Relaxed crystal structures

USeS (P4/nmm), relaxed in r2SCAN:
{"group": "P4/nmm", "origin": 2, "cell": {"a": 4.286, "c": 7.452}, "sites": [["U", "2c", 0.25, 0.25, 0.2333], ["S", "2a", 0.75, 0.25, 0], ["Se", "2c", 0.25, 0.25, 0.6312]]}

PaNS (P4/nmm), relaxed in r2SCAN:
{"group": "P4/nmm", "origin": 2, "cell": {"a": 3.839, "c": 6.674}, "sites": [["Pa", "2c", 0.25, 0.25, 0.1854], ["N", "2a", 0.75, 0.25, 0], ["S", "2c", 0.25, 0.25, 0.6317]]}

UPS (Pmma), relaxed in r2SCAN:
{"group": "Pmma", "cell": {"a": 5.431, "b": 5.421, "c": 8.26}, "sites": [["U", "2e", 0.25, 0, 0.2622], ["U", "2f", 0.25, 0.5, 0.7189], ["P", "4g", 0, 0.2887, 0], ["S", "2e", 0.25, 0, 0.63], ["S", "2f", 0.25, 0.5, 0.3692]]}

UNSe (Cmce), relaxed in r2SCAN:
{"group": "Cmce", "cell": {"a": 13.219, "b": 5.787, "c": 5.787}, "sites": [["U", "8d", 0.1681, 0, 0], ["N", "8e", 0.25, 0.2482, 0.25], ["Se", "8f", 0, 0.3537, 0.1467]]}

UNSe (R-3m), relaxed in r2SCAN:
{"group": "R-3m", "cell": {"a": 3.859, "c": 28.96}, "sites": [["U", "6c", 0, 0, 0.1174], ["N", "6c", 0, 0, 0.1944], ["Se", "6c", 0, 0, 0.3902]]}
